Relaxed structures: Mg3Ag4Al

In Mg3Ag4Al, one Al atom in 4 was replaced by Zn or Cd. All runs used one cell of 32 atoms, in which the atoms and the lattice relaxed.

Mg3Ag4Al (R-3m), relaxed in r2SCAN+rVV10:
{"group": "R-3m", "cell": {"a": 4.591, "c": 22.584}, "sites": [["Ag", "6c", 0, 0, 0.1272], ["Ag", "6c", 0, 0, 0.3777], ["Al", "3b", 0, 0, 0.5], ["Mg", "3a", 0, 0, 0], ["Mg", "6c", 0, 0, 0.2504]]}

Zn substituting for Al in Mg3Ag4Al (R-3m), 1 in 4, relaxed in r2SCAN:
{"group": "R-3m", "cell": {"a": 9.221, "c": 22.654}, "sites": [["Ag", "6c", 0, 0, 0.1217], ["Ag", "6c", 0, 0, 0.3728], ["Ag", "18h", 0.0007, 0.5003, 0.3729], ["Ag", "18h", 0.0007, 0.5004, 0.1222], ["Al", "9e", 0, 0.5, 0], ["Mg", "3b", 0, 0, 0.5], ["Mg", "6c", 0, 0, 0.2495], ["Mg", "9d", 0, 0.5, 0.5], ["Mg", "18h", 0.001, 0.5005, 0.7499], ["Zn", "3a", 0, 0, 0]]}

Zn substituting for Al in Mg3Ag4Al (R-3m), 1 in 4, relaxed in PBEsol:
{"group": "R-3m", "cell": {"a": 9.17, "c": 22.516}, "sites": [["Ag", "6c", 0, 0, 0.1217], ["Ag", "6c", 0, 0, 0.3728], ["Ag", "18h", 0.0007, 0.5003, 0.3728], ["Ag", "18h", 0.0008, 0.5004, 0.1221], ["Al", "9e", 0, 0.5, 0], ["Mg", "3b", 0, 0, 0.5], ["Mg", "6c", 0, 0, 0.2491], ["Mg", "9d", 0, 0.5, 0.5], ["Mg", "18h", 0.0015, 0.5007, 0.7502], ["Zn", "3a", 0, 0, 0]]}

Zn substituting for Al in Mg3Ag4Al (R-3m), 1 in 4, relaxed in r2SCAN+rVV10:
{"group": "R-3m", "cell": {"a": 9.18, "c": 22.554}, "sites": [["Ag", "6c", 0, 0, 0.1218], ["Ag", "6c", 0, 0, 0.3729], ["Ag", "18h", 0.0004, 0.5002, 0.3729], ["Ag", "18h", 0.0007, 0.5004, 0.1223], ["Al", "9e", 0, 0.5, 0], ["Mg", "3b", 0, 0, 0.5], ["Mg", "6c", 0, 0, 0.2495], ["Mg", "9d", 0, 0.5, 0.5], ["Mg", "18h", 0.001, 0.5005, 0.7499], ["Zn", "3a", 0, 0, 0]]}

Cd substituting for Al in Mg3Ag4Al (R-3m), 1 in 4, relaxed in r2SCAN:
{"group": "R-3m", "cell": {"a": 9.26, "c": 22.747}, "sites": [["Ag", "6c", 0, 0, 0.1261], ["Ag", "6c", 0, 0, 0.3731], ["Ag", "18h", 0.0004, 0.5002, 0.1222], ["Ag", "18h", 0.0096, 0.5048, 0.3736], ["Al", "9e", 0, 0.5, 0], ["Cd", "3a", 0, 0, 0], ["Mg", "3b", 0, 0, 0.5], ["Mg", "6c", 0, 0, 0.2496], ["Mg", "9d", 0, 0.5, 0.5], ["Mg", "18h", 0.0015, 0.5008, 0.75]]}

Cd substituting for Al in Mg3Ag4Al (R-3m), 1 in 4, relaxed in PBEsol:
{"group": "R-3m", "cell": {"a": 9.207, "c": 22.604}, "sites": [["Ag", "6c", 0, 0, 0.1261], ["Ag", "6c", 0, 0, 0.373], ["Ag", "18h", 0.0005, 0.5003, 0.122], ["Ag", "18h", 0.0096, 0.5048, 0.3735], ["Al", "9e", 0, 0.5, 0], ["Cd", "3a", 0, 0, 0], ["Mg", "3b", 0, 0, 0.5], ["Mg", "6c", 0, 0, 0.2493], ["Mg", "9d", 0, 0.5, 0.5], ["Mg", "18h", 0.0024, 0.5012, 0.7502]]}

Cd substituting for Al in Mg3Ag4Al (R-3m), 1 in 4, relaxed in r2SCAN+rVV10:
{"group": "R-3m", "cell": {"a": 9.219, "c": 22.644}, "sites": [["Ag", "6c", 0, 0, 0.1261], ["Ag", "6c", 0, 0, 0.3731], ["Ag", "18h", 0.0004, 0.5002, 0.1223], ["Ag", "18h", 0.0092, 0.5046, 0.3736], ["Al", "9e", 0, 0.5, 0], ["Cd", "3a", 0, 0, 0], ["Mg", "3b", 0, 0, 0.5], ["Mg", "6c", 0, 0, 0.2497], ["Mg", "9d", 0, 0.5, 0.5], ["Mg", "18h", 0.0016, 0.5008, 0.7499]]}
